Relaxed structures from a DFT study of a Si dangling bond (backed by one Ge, one O and one Si) near the interface of HfO2/SiO2 on Si0.5Ge0.5(001) strained to Si

They can include metastable forms and reference structures, such as a clean host or a free molecule. Learned potentials proposed many of the starting structures, and made any amorphous part.

A periodic cell (Ge40H3Hf33O130Si82, charge -1), relaxed in r2SCAN:
288
Lattice="10.8885 0 0 0 10.8885 0 1.0953 -0.3708 38.3968" pbc="T T T"
O 8.305 8.117 0.034
Si 9.454 9.265 0.141
Si 4.027 3.853 0.165
Si 1.964 7.048 0.246
Si 4.028 9.429 0.232
Si 1.59 1.732 0.271
Si 7.205 6.963 0.346
Si 7.477 1.801 0.433
Si 9.109 3.609 0.438
Si 0.196 8.103 1.441
Si 2.825 0.084 1.497
Si 5.637 2.743 1.545
Ge 5.595 8.218 1.534
Si 8.469 0.036 1.573
Si 3.019 5.482 1.58
Ge 0.067 2.789 1.676
Si 8.3 5.405 1.679
Si 4.244 1.375 2.914
Si 9.751 6.785 2.938
Ge 1.532 9.511 2.891
Ge 7.008 9.595 2.948
Ge 1.544 4.189 2.982
Ge 4.311 6.833 3.035
Ge 9.744 1.312 3.112
Ge 6.921 4.084 3.067
Si 5.575 0.02 4.348
Si 2.908 2.739 4.311
Si 8.377 8.165 4.301
Si 8.35 2.73 4.423
Si 0.16 5.486 4.407
Si 2.914 8.217 4.361
Ge 5.628 5.479 4.504
Ge 0.249 10.835 4.46
Ge 1.608 1.407 5.813
Ge 6.969 1.355 5.765
Ge 4.181 4.085 5.807
Si 9.714 4.096 5.794
Ge 1.558 6.841 5.761
Ge 7.06 6.873 5.833
Si 4.264 9.548 5.781
Ge 9.667 9.498 5.798
Si 2.947 0.017 7.202
Si 8.346 0.023 7.178
Ge 5.611 2.735 7.194
Si 11.052 2.735 7.193
Si 2.889 5.5 7.197
Si 8.391 5.45 7.207
Si 5.609 8.197 7.198
Ge 11.066 8.159 7.222
Ge 4.261 1.382 8.643
Si 9.69 1.367 8.571
Ge 1.549 4.114 8.582
Ge 6.992 4.116 8.61
Si 4.26 6.816 8.581
Ge 7.017 9.543 8.591
Ge 1.56 9.56 8.609
Ge 9.693 6.806 8.663
Ge 5.676 0.028 10.045
Si 10.995 -0.012 9.968
Si 8.347 2.709 9.978
Si 2.94 2.81 10.005
Si 5.582 5.459 9.992
Si 2.937 8.172 9.98
Si 8.35 8.205 10.046
Ge 11.08 5.441 10.073
Ge 1.534 1.377 11.244
Ge 9.625 4.072 11.425
Ge 6.962 6.805 11.389
Ge 1.59 6.861 11.444
Ge 4.295 9.515 11.412
Ge 7.04 1.399 11.502
Si 4.29 4.127 11.459
Si 9.686 9.548 11.459
Si 2.918 0.089 12.642
Ge 11.073 2.674 12.729
Si 2.952 5.495 12.841
Si 8.323 5.503 12.819
Si 11.033 8.176 12.822
Si 8.342 -0.031 12.926
Si 5.629 2.759 12.878
Ge 5.666 8.174 12.912
Ge 1.61 9.607 14.033
Si 4.233 1.331 14.144
Ge 1.473 4.162 14.087
Si 9.753 6.756 14.198
Ge 9.75 1.321 14.262
Ge 6.994 4.137 14.296
Ge 4.201 6.875 14.375
Ge 7.037 9.527 14.473
Si 2.618 2.546 15.342
Si 0.549 0.204 15.507
Si 8.745 3.04 15.509
Si 3.266 8.794 15.521
Si 5.048 10.45 15.5
Si 5.856 5.771 15.633
Si 11.018 5.371 15.651
Si 8.284 7.813 15.734
O 1.578 1.406 15.913
O 9.825 4.149 16.014
O 7.047 6.796 16.07
O 3.117 3.284 16.715
O 8.152 2.249 16.823
H 5.281 0.044 16.894
O 11.215 10.285 16.928
O 2.514 8.7 17.009
O 5.165 5.384 17.06
O 8.947 8.049 17.243
Si 1.297 9.366 17.865
Si 2.626 3.358 18.249
Si 7.889 2.714 18.34
O 6.501 3.545 18.335
O 1.1 3.938 18.4
O 10.031 5.89 18.392
Si 5.329 4.646 18.468
Si 9.815 7.49 18.496
O 11.245 8.242 18.554
O 2.717 1.877 18.882
O 9.267 3.431 18.858
O 3.84 4.197 18.962
Si 10.542 4.462 18.968
O 1.972 10.239 19.059
O 7.509 1.457 19.266
O 5.928 5.602 19.641
Si 2.095 0.758 19.843
O 9.027 7.764 19.94
O 0.6 1.297 20.223
O 6.703 10.062 20.311
Si 7.571 0.538 20.57
O 10.785 4.692 20.552
O 9.163 0.246 20.792
Si 6.406 5.187 21.13
O 2.961 0.592 21.201
Si 10.427 1.036 21.383
O 7.855 4.537 21.401
Si 9.224 7.991 21.531
Hf 6.031 8.789 21.626
O 5.314 4.146 21.774
O 6.402 6.653 21.852
O 10.388 8.95 21.928
O 7.101 1.215 21.958
O 3.285 5.758 21.995
Hf 9.75 4.464 22.134
O 10.057 2.411 22.241
O 4.178 8.233 22.227
O 9.351 6.577 22.389
O 7.883 8.561 22.375
O 2.869 3.148 22.502
Si 3.917 4.363 22.52
O 1.578 7.694 22.482
O 11.093 0.283 22.662
Si 3.042 7.183 22.701
O 5.433 10.268 22.896
Hf 3.166 1.035 23.104
Hf 0.721 9.235 23.449
O 11.316 4.815 23.473
Hf 7.615 6.63 23.649
O 2.616 9.956 23.616
Hf 6.606 0.851 23.843
O 4.926 1.953 23.9
O 1.617 1.815 24.069
O 6.498 5.004 24.15
O 3.869 4.596 24.181
Hf 10.462 1.542 24.276
O 8.434 1.981 24.332
O 8.886 4.868 24.281
O 3.374 7.202 24.377
O 5.911 7.611 24.374
Hf 4.473 9.19 24.442
Hf 1.871 3.829 24.496
O 11.49 7.829 24.989
Hf 10.458 6.033 25.055
O 8.758 7.454 25.109
O 10.658 10.602 25.057
O 6.25 10.15 25.211
Hf 7.533 3.606 25.336
Hf 5.069 5.923 25.31
O 3.745 0.337 25.387
O 11.023 3.074 25.584
O 1.406 5.48 25.794
O 6.605 1.672 25.865
Hf 4.568 2.198 26.035
O 2.743 3.012 26.226
O 5.617 4.011 26.263
Hf 2.185 7.318 26.333
O 3.744 8.773 26.351
O 6.727 6.274 26.653
O 3.788 6.023 26.835
O 8.631 9.769 26.846
O 9.815 5.996 26.932
Hf 6.848 -0.24 27.072
Hf 8.326 7.585 27.101
Hf 10.551 10.419 27.109
O 1.483 0.774 27.172
O 8.024 3.757 27.231
O 1.309 9.121 27.193
Hf 3.05 10.474 27.224
O 9.951 1.451 27.359
Hf 0.967 2.715 27.477
O 4.718 0.896 27.676
O 6.516 8.824 27.878
Hf 6.537 4.915 28.215
O 10.001 7.946 28.342
O 1.972 6.905 28.395
O 7.292 1.135 28.512
O 10.417 3.914 28.524
O 2.265 3.794 28.642
Hf 8.904 2.495 28.699
O 4.929 3.676 28.788
Hf 3.407 5.472 28.817
O 8.051 6.171 28.873
Hf 9.983 5.855 29.072
O 5.252 6.392 29.172
O 2.799 9.721 29.191
O 10.647 10.334 29.197
Hf 0.861 8.512 29.301
Hf 5.624 1.881 29.526
O 0.951 1.867 29.669
O 7.325 3.468 29.727
Hf 5.79 8.332 29.707
O 5.438 10.491 29.987
O 3.754 1.509 30.216
O 11.094 6.937 30.436
Hf 2.383 2.971 30.521
O 9.305 1.88 30.594
O 2.93 5.115 30.703
O 7.406 8.204 30.686
Hf 3.633 10.365 30.843
Hf 10.925 0.49 30.906
O 9.562 4.666 31.056
O 4.429 8.472 31.208
O 0.943 9.361 31.21
O 5.873 2.508 31.561
Hf 7.954 3.243 31.717
O 1.972 0.856 31.921
O 1.079 3.688 31.971
Si 10.6 4.501 32.275
Si 7.735 8.402 32.256
O 3.524 3.38 32.392
O 7.098 4.928 32.393
O 9.195 7.839 32.519
Hf 11.188 7.869 32.468
O 9.904 0.092 32.596
O 2.416 7.213 32.58
O 7.487 9.949 32.628
Si 4.855 2.602 32.837
Hf 2.535 5.184 32.782
O 7.827 1.701 32.941
O 11.257 5.812 32.941
O 3.236 9.837 33.017
O 6.524 7.589 33.072
Si 8.43 0.244 33.241
O 4.285 1.116 33.2
Si 2.771 0.475 33.31
O 4.747 5.943 33.258
Hf 4.078 7.951 33.279
O 9.78 3.579 33.369
Si 6.397 5.936 33.41
O 5.458 3.322 34.171
O 11.21 8.723 34.255
O 1.943 0.775 34.625
O 2.463 5.198 34.74
O 7.205 5.838 34.823
O 8.28 0.064 34.862
Si 9.999 3.43 35.036
O 3.439 7.612 35.133
O 11.524 2.875 35.374
O 3.501 2.539 35.637
O 8.797 2.509 35.562
O 9.664 4.915 35.561
O 9.276 7.465 35.558
Si 5.128 2.797 35.701
Si 10.773 8.139 35.691
O 6.208 1.563 35.822
Si 1.973 1.95 35.756
Si 8.511 6.054 35.784
Si 2.463 6.45 35.764
Si 7.821 1.24 35.874
O 11.842 6.975 36.037
O 5.462 3.792 36.95
O 10.834 9.212 36.937
O 1.884 1.247 37.21
O 2.883 5.881 37.226
O 7.905 5.956 37.284
O 8.154 0.781 37.372
H 5.728 9.606 37.383
H 10.671 3.645 37.494
O 4.004 7.939 38.2
O 3.935 2.371 38.385

A periodic cell (Ge40H3Hf33O130Si82, charge -1), relaxed in r2SCAN:
288
Lattice="10.8885 0 0 0 10.8885 0 1.0953 -0.3708 38.3968" pbc="T T T"
O 8.306 8.119 0.031
Si 9.455 9.267 0.144
Si 4.028 3.855 0.167
Si 1.964 7.05 0.249
Si 4.03 9.43 0.232
Si 1.592 1.734 0.272
Si 7.207 6.965 0.349
Si 7.478 1.803 0.434
Si 9.111 3.61 0.438
Si 0.197 8.105 1.443
Si 2.827 0.086 1.498
Si 5.639 2.745 1.547
Ge 5.596 8.22 1.536
Si 8.469 0.038 1.574
Si 3.02 5.483 1.581
Ge 0.069 2.791 1.675
Si 8.303 5.407 1.678
Si 4.246 1.377 2.916
Si 9.752 6.786 2.938
Ge 1.535 9.513 2.892
Ge 1.545 4.19 2.983
Ge 4.312 6.834 3.036
Ge 7.009 9.598 2.951
Ge 9.747 1.313 3.111
Ge 6.925 4.087 3.066
Si 2.91 2.742 4.313
Si 8.377 8.164 4.301
Si 5.578 0.024 4.353
Si 8.354 2.731 4.42
Si 0.161 5.487 4.409
Si 2.916 8.219 4.363
Ge 5.633 5.481 4.504
Ge 0.251 10.836 4.46
Ge 1.607 1.41 5.814
Ge 6.977 1.357 5.767
Ge 4.188 4.086 5.806
Si 9.712 4.098 5.797
Ge 1.562 6.838 5.762
Ge 7.059 6.877 5.838
Ge 9.669 9.496 5.796
Si 4.265 9.551 5.783
Si 2.947 0.021 7.203
Si 8.35 0.018 7.178
Ge 5.622 2.741 7.195
Si 11.051 2.738 7.195
Si 2.901 5.503 7.197
Si 8.388 5.451 7.21
Si 5.607 8.204 7.205
Ge 11.066 8.153 7.218
Ge 4.268 1.387 8.637
Si 9.685 1.369 8.568
Ge 1.556 4.12 8.573
Ge 6.987 4.128 8.62
Si 4.266 6.815 8.59
Ge 7.027 9.54 8.598
Ge 1.557 9.556 8.603
Ge 9.685 6.812 8.661
Ge 5.685 0.038 10.039
Si 10.987 -0.021 9.952
Si 8.354 2.72 9.974
Si 2.944 2.815 9.991
Si 5.596 5.487 10.011
Si 2.938 8.177 9.981
Ge 11.077 5.441 10.054
Si 8.326 8.176 10.059
Ge 1.56 1.343 11.208
Si 4.277 4.147 11.443
Ge 9.656 4.062 11.425
Ge 1.572 6.867 11.44
Ge 4.327 9.502 11.4
Si 9.666 9.548 11.436
Ge 7.036 1.42 11.504
Ge 7.033 6.727 11.465
Si 2.949 0.085 12.608
Ge 11.107 2.641 12.707
Si 2.96 5.535 12.842
Si 11.05 8.237 12.816
Si 8.336 -0.034 12.914
Si 5.61 2.795 12.868
Ge 5.695 8.171 12.897
Si 8.464 5.407 12.991
Ge 1.628 9.653 14.027
Si 4.219 1.353 14.124
Ge 1.547 4.125 14.084
Ge 9.74 1.317 14.244
Si 9.676 7.001 14.258
Ge 6.928 4.135 14.358
Ge 4.202 6.926 14.37
Ge 6.992 9.579 14.482
Si 10.324 4.856 14.741
Si 2.635 2.53 15.376
Si 0.538 0.226 15.503
Si 8.615 2.921 15.528
Si 3.26 8.828 15.518
Si 5.016 10.495 15.492
Si 5.829 5.827 15.658
Si 8.212 7.935 15.812
O 1.553 1.436 15.941
O 9.696 4.072 16.093
O 7.039 6.834 16.102
O 3.153 3.277 16.733
H 5.272 0.101 16.878
O 8.117 2.115 16.872
O 11.204 10.3 16.92
O 2.487 8.698 17
O 5.11 5.484 17.087
O 8.893 8.131 17.312
Si 1.292 9.395 17.861
O 6.476 3.586 18.217
O 10.104 5.939 18.249
Si 7.846 2.73 18.336
Si 2.623 3.381 18.254
O 1.093 3.973 18.335
Si 5.312 4.681 18.454
Si 9.813 7.514 18.498
O 11.235 8.282 18.56
O 9.221 3.49 18.8
O 2.71 1.916 18.915
Si 10.521 4.498 18.881
O 3.827 4.233 18.968
O 1.983 10.272 19.042
O 7.429 1.568 19.361
O 5.951 5.589 19.643
Si 2.095 0.776 19.854
O 9.044 7.702 19.957
O 0.598 1.306 20.229
O 6.694 10.088 20.324
O 10.737 4.736 20.474
Si 7.556 0.566 20.598
O 9.155 0.276 20.752
Si 6.409 5.191 21.14
O 2.957 0.594 21.211
Si 10.414 1.049 21.378
O 7.86 4.551 21.419
Si 9.235 7.985 21.54
Hf 6.032 8.804 21.639
O 5.316 4.151 21.779
O 6.401 6.662 21.853
O 10.395 8.96 21.906
O 7.123 1.204 22.01
O 3.286 5.763 21.993
Hf 9.771 4.483 22.1
O 10.053 2.431 22.23
O 4.178 8.24 22.221
O 9.372 6.584 22.416
O 7.891 8.562 22.371
O 2.876 3.151 22.504
Si 3.919 4.37 22.523
O 1.578 7.701 22.478
O 11.057 0.288 22.662
Si 3.042 7.19 22.698
O 5.427 10.276 22.912
Hf 3.175 1.039 23.116
Hf 0.717 9.242 23.445
O 11.321 4.816 23.457
O 2.609 9.961 23.619
Hf 7.614 6.627 23.65
Hf 6.605 0.847 23.882
O 4.931 1.962 23.919
O 1.614 1.815 24.06
O 3.866 4.606 24.181
O 6.495 5.007 24.15
Hf 10.457 1.549 24.277
O 8.434 1.982 24.35
O 8.886 4.867 24.282
O 3.371 7.211 24.375
O 5.91 7.614 24.371
Hf 1.871 3.831 24.494
Hf 4.467 9.191 24.451
Hf 10.453 6.037 25.045
O 11.486 7.836 24.981
O 8.752 7.457 25.109
O 10.659 10.61 25.059
O 6.243 10.142 25.232
Hf 7.535 3.612 25.337
Hf 5.068 5.927 25.312
O 3.743 0.34 25.389
O 11.025 3.079 25.582
O 1.403 5.486 25.782
O 6.606 1.671 25.887
Hf 4.568 2.203 26.052
O 2.742 3.014 26.224
O 5.616 4.015 26.262
Hf 2.178 7.32 26.331
O 3.739 8.773 26.356
O 6.725 6.275 26.652
O 3.782 6.026 26.832
O 9.819 6.002 26.927
O 8.628 9.774 26.851
Hf 6.842 -0.243 27.093
Hf 8.325 7.587 27.103
Hf 10.547 10.425 27.111
O 1.482 0.778 27.174
O 8.024 3.76 27.233
O 1.304 9.122 27.193
Hf 3.046 10.475 27.228
O 9.951 1.457 27.361
Hf 0.965 2.717 27.478
O 4.716 0.89 27.683
O 6.52 8.816 27.886
Hf 6.535 4.915 28.216
O 9.997 7.948 28.345
O 1.965 6.904 28.393
O 7.295 1.135 28.525
O 10.418 3.918 28.523
O 2.267 3.793 28.641
Hf 8.904 2.5 28.704
O 4.93 3.668 28.78
Hf 3.402 5.475 28.816
O 8.051 6.172 28.87
Hf 9.983 5.859 29.071
O 5.249 6.388 29.172
O 2.795 9.722 29.193
O 10.645 10.337 29.197
Hf 0.856 8.514 29.303
Hf 5.624 1.883 29.533
O 0.951 1.869 29.669
O 7.325 3.473 29.729
Hf 5.79 8.325 29.714
O 5.437 10.485 29.986
O 3.754 1.508 30.22
O 11.093 6.939 30.436
Hf 2.383 2.972 30.522
O 9.307 1.886 30.597
O 2.93 5.115 30.702
O 7.405 8.198 30.692
Hf 3.633 10.364 30.844
Hf 10.925 0.492 30.908
O 9.561 4.67 31.055
O 4.425 8.469 31.209
O 0.939 9.362 31.212
O 5.872 2.513 31.563
Hf 7.954 3.248 31.721
O 1.97 0.858 31.921
O 1.078 3.69 31.97
Si 10.598 4.504 32.274
Si 7.733 8.401 32.261
O 3.522 3.382 32.393
O 7.097 4.933 32.395
O 9.194 7.839 32.523
Hf 11.187 7.871 32.472
O 9.902 0.095 32.597
O 2.414 7.215 32.581
O 7.486 9.95 32.627
Si 4.853 2.605 32.841
Hf 2.534 5.186 32.784
O 7.824 1.702 32.939
O 11.256 5.813 32.941
O 3.236 9.839 33.016
O 6.521 7.592 33.078
Si 8.428 0.246 33.242
O 4.284 1.117 33.2
Si 2.771 0.477 33.311
O 4.746 5.945 33.259
Hf 4.076 7.952 33.284
O 9.777 3.582 33.367
Si 6.395 5.938 33.415
O 5.458 3.324 34.172
O 11.209 8.725 34.257
O 1.942 0.776 34.625
O 2.462 5.2 34.741
O 7.203 5.839 34.827
O 8.277 0.066 34.862
Si 9.998 3.432 35.036
O 3.436 7.613 35.135
O 11.523 2.876 35.372
O 3.5 2.543 35.635
O 8.794 2.511 35.558
O 9.663 4.917 35.559
O 9.274 7.467 35.558
Si 5.127 2.8 35.704
Si 10.771 8.141 35.694
O 6.206 1.565 35.823
Si 1.972 1.952 35.757
Si 8.51 6.055 35.787
Si 2.46 6.45 35.768
Si 7.819 1.242 35.876
O 11.838 6.975 36.036
O 10.835 9.214 36.938
O 5.462 3.795 36.95
O 1.885 1.249 37.21
O 2.88 5.882 37.228
O 7.906 5.957 37.286
O 8.155 0.783 37.373
H 5.728 9.607 37.382
H 10.672 3.643 37.492
O 4.006 7.939 38.199
O 3.937 2.371 38.38

A periodic cell (Ge40H3Hf33O130Si82, net moment 1 μB), relaxed in r2SCAN:
288
Lattice="10.8885 0 0 0 10.8885 0 1.0953 -0.3708 38.3968" pbc="T T T"
O 2.834 2.746 0.006
O 8.298 8.124 0.053
Si 9.451 9.268 0.141
Si 4.023 3.857 0.165
Si 1.959 7.05 0.243
Si 4.024 9.434 0.234
Si 1.583 1.736 0.27
Si 7.201 6.964 0.347
Si 7.474 1.805 0.429
Si 9.105 3.614 0.439
Si 0.191 8.102 1.441
Si 2.819 0.089 1.499
Si 5.634 2.745 1.545
Ge 5.589 8.22 1.535
Si 8.465 0.04 1.572
Si 3.014 5.485 1.58
Ge 0.06 2.792 1.678
Si 8.295 5.408 1.684
Si 4.239 1.379 2.915
Si 9.747 6.788 2.941
Ge 1.526 9.513 2.889
Ge 7.002 9.6 2.947
Ge 1.538 4.194 2.982
Ge 4.303 6.837 3.034
Ge 9.736 1.316 3.113
Ge 6.914 4.086 3.068
Si 5.569 0.022 4.349
Si 2.901 2.743 4.31
Si 8.37 8.168 4.3
Si 8.342 2.732 4.423
Si 0.155 5.489 4.413
Si 2.907 8.222 4.361
Ge 5.62 5.481 4.502
Ge 0.242 10.836 4.457
Ge 1.599 1.409 5.81
Ge 6.963 1.357 5.767
Ge 4.174 4.089 5.806
Si 9.705 4.096 5.795
Ge 1.554 6.847 5.766
Ge 7.052 6.874 5.83
Ge 9.659 9.502 5.797
Si 4.256 9.551 5.78
Si 2.937 0.021 7.199
Si 8.338 0.024 7.18
Ge 5.602 2.738 7.193
Si 11.042 2.732 7.191
Si 8.38 5.45 7.203
Si 2.884 5.502 7.2
Si 5.601 8.197 7.195
Ge 11.058 8.165 7.222
Ge 4.251 1.385 8.64
Si 9.681 1.367 8.575
Ge 1.537 4.115 8.577
Ge 6.983 4.116 8.612
Si 4.257 6.818 8.586
Ge 7.007 9.543 8.589
Ge 1.552 9.567 8.612
Ge 9.684 6.805 8.654
Ge 5.664 0.03 10.039
Si 10.988 -0.007 9.977
Si 8.334 2.706 9.981
Si 2.926 2.814 9.998
Si 5.578 5.459 10
Si 2.931 8.178 9.979
Si 8.342 8.199 10.037
Ge 11.068 5.441 10.067
Ge 1.528 1.386 11.252
Ge 9.613 4.076 11.425
Ge 6.958 6.811 11.398
Ge 1.578 6.861 11.433
Ge 4.286 9.522 11.41
Si 9.671 9.541 11.449
Ge 7.023 1.397 11.501
Si 4.275 4.125 11.453
Si 2.909 0.09 12.645
Ge 11.035 2.66 12.736
Si 2.959 5.524 12.834
Si 8.289 5.472 12.832
Si 11.044 8.193 12.813
Si 8.323 -0.05 12.912
Si 5.602 2.753 12.871
Ge 5.656 8.182 12.911
Ge 1.605 9.617 14.044
Si 4.231 1.316 14.149
Ge 1.543 4.104 14.063
Si 9.684 6.829 14.18
Ge 9.728 1.281 14.258
Ge 6.937 4.124 14.313
Ge 4.198 6.891 14.381
Ge 7.018 9.532 14.48
Si 2.639 2.511 15.378
Si 10.859 5.228 15.398
Si 0.535 0.199 15.523
Si 8.654 2.953 15.486
Si 3.258 8.801 15.532
Si 5.043 10.451 15.518
Si 5.829 5.781 15.657
Si 8.247 7.843 15.77
O 1.554 1.412 15.924
O 9.762 4.091 15.927
O 7.046 6.784 16.081
O 3.125 3.281 16.727
O 8.136 2.193 16.835
H 5.279 0.05 16.908
O 11.205 10.285 16.938
O 2.496 8.694 17.01
O 5.114 5.434 17.076
O 8.943 8.071 17.251
Si 1.297 9.38 17.883
O 6.49 3.578 18.243
Si 7.866 2.731 18.337
Si 2.623 3.363 18.265
O 10.095 5.905 18.27
O 1.096 3.964 18.354
Si 5.319 4.665 18.471
Si 9.82 7.49 18.498
O 11.246 8.248 18.553
O 9.251 3.473 18.792
O 2.705 1.886 18.893
Si 10.538 4.484 18.942
O 3.834 4.207 18.968
O 1.982 10.254 19.058
O 7.463 1.522 19.304
O 5.943 5.596 19.639
Si 2.095 0.766 19.867
O 9.035 7.712 19.934
O 0.598 1.3 20.229
O 6.692 10.083 20.307
O 10.755 4.733 20.515
Si 7.557 0.557 20.583
O 9.156 0.271 20.75
Si 6.413 5.197 21.14
O 2.964 0.595 21.213
Si 10.411 1.046 21.382
O 7.863 4.543 21.391
Si 9.235 7.991 21.527
Hf 6.031 8.81 21.64
O 5.32 4.156 21.773
O 6.413 6.669 21.845
O 10.41 8.953 21.876
O 7.111 1.215 21.98
O 3.291 5.764 21.988
Hf 9.755 4.478 22.137
O 10.053 2.429 22.226
O 4.178 8.241 22.206
O 9.359 6.587 22.394
O 7.898 8.577 22.36
O 2.881 3.151 22.502
Si 3.922 4.371 22.525
O 1.581 7.697 22.473
O 11.05 0.282 22.664
Si 3.047 7.191 22.693
O 5.424 10.285 22.904
Hf 3.178 1.042 23.126
Hf 0.717 9.236 23.436
O 11.323 4.822 23.461
O 2.606 9.96 23.612
Hf 7.618 6.646 23.653
Hf 6.608 0.858 23.868
O 4.935 1.97 23.914
O 1.611 1.818 24.055
O 6.502 5.021 24.143
O 3.87 4.611 24.18
Hf 10.458 1.545 24.285
O 8.434 1.99 24.334
O 8.891 4.873 24.267
O 3.379 7.217 24.369
O 5.914 7.629 24.362
Hf 4.466 9.2 24.449
Hf 1.873 3.834 24.495
O 11.49 7.834 24.977
Hf 10.459 6.038 25.055
O 8.762 7.462 25.109
O 10.66 10.606 25.058
O 6.245 10.156 25.221
Hf 7.534 3.617 25.335
Hf 5.072 5.936 25.308
O 3.742 0.347 25.376
O 11.026 3.084 25.581
O 1.41 5.488 25.786
O 6.61 1.68 25.876
Hf 4.573 2.209 26.05
O 2.744 3.015 26.22
O 5.618 4.022 26.252
Hf 2.183 7.325 26.33
O 3.743 8.781 26.351
O 6.729 6.28 26.646
O 3.788 6.033 26.829
O 8.628 9.776 26.847
O 9.819 6.002 26.929
Hf 6.844 -0.239 27.086
Hf 8.327 7.593 27.106
Hf 10.548 10.425 27.111
O 1.481 0.781 27.169
O 8.025 3.765 27.228
O 1.307 9.125 27.189
Hf 3.046 10.48 27.225
O 9.95 1.459 27.354
Hf 0.965 2.721 27.479
O 4.718 0.891 27.675
O 6.521 8.82 27.881
Hf 6.537 4.921 28.213
O 10 7.951 28.342
O 1.969 6.908 28.391
O 7.294 1.139 28.518
O 10.418 3.92 28.524
O 2.269 3.796 28.639
Hf 8.904 2.501 28.7
O 4.933 3.669 28.77
Hf 3.404 5.478 28.813
O 8.051 6.178 28.869
Hf 9.983 5.861 29.073
O 5.251 6.391 29.169
O 2.796 9.727 29.187
O 10.647 10.34 29.196
Hf 0.86 8.518 29.301
Hf 5.625 1.886 29.53
O 0.951 1.873 29.667
O 7.325 3.476 29.726
Hf 5.791 8.33 29.711
O 5.436 10.489 29.982
O 3.755 1.512 30.218
O 11.094 6.943 30.437
Hf 2.383 2.975 30.521
O 9.305 1.887 30.595
O 2.932 5.119 30.7
O 7.406 8.204 30.691
Hf 3.632 10.367 30.84
Hf 10.925 0.496 30.907
O 9.561 4.673 31.056
O 4.426 8.473 31.208
O 0.944 9.367 31.21
O 5.874 2.515 31.562
Hf 7.954 3.25 31.717
O 1.971 0.864 31.921
O 1.079 3.696 31.969
Si 10.6 4.509 32.275
Si 7.734 8.407 32.26
O 3.524 3.387 32.392
O 7.098 4.933 32.399
O 9.195 7.846 32.526
Hf 11.187 7.875 32.467
O 9.904 0.097 32.596
O 2.415 7.219 32.581
O 7.485 9.956 32.628
Si 4.854 2.609 32.838
Hf 2.536 5.191 32.779
O 7.828 1.709 32.945
O 11.257 5.819 32.942
O 3.237 9.844 33.017
O 6.522 7.595 33.078
Si 8.43 0.25 33.239
O 4.284 1.124 33.207
Si 2.772 0.481 33.31
O 4.746 5.949 33.26
Hf 4.078 7.957 33.279
O 9.781 3.586 33.37
Si 6.395 5.942 33.413
O 5.456 3.329 34.174
O 11.212 8.725 34.26
O 1.944 0.78 34.627
O 2.46 5.201 34.74
O 7.201 5.843 34.829
O 8.28 0.069 34.863
Si 9.998 3.435 35.035
O 3.438 7.617 35.137
O 11.522 2.88 35.382
O 3.5 2.544 35.649
O 8.798 2.515 35.567
O 9.663 4.918 35.567
O 9.275 7.469 35.57
Si 5.127 2.802 35.7
Si 10.773 8.14 35.692
O 6.207 1.57 35.828
Si 1.971 1.955 35.756
Si 8.509 6.056 35.784
Si 2.461 6.454 35.761
Si 7.821 1.246 35.871
O 11.842 6.98 36.049
O 10.83 9.214 36.943
O 5.458 3.794 36.956
O 1.878 1.253 37.214
O 2.883 5.883 37.227
O 7.905 5.957 37.289
O 8.151 0.785 37.373
H 5.726 9.613 37.389
H 10.674 3.66 37.502
O 3.997 7.946 38.21
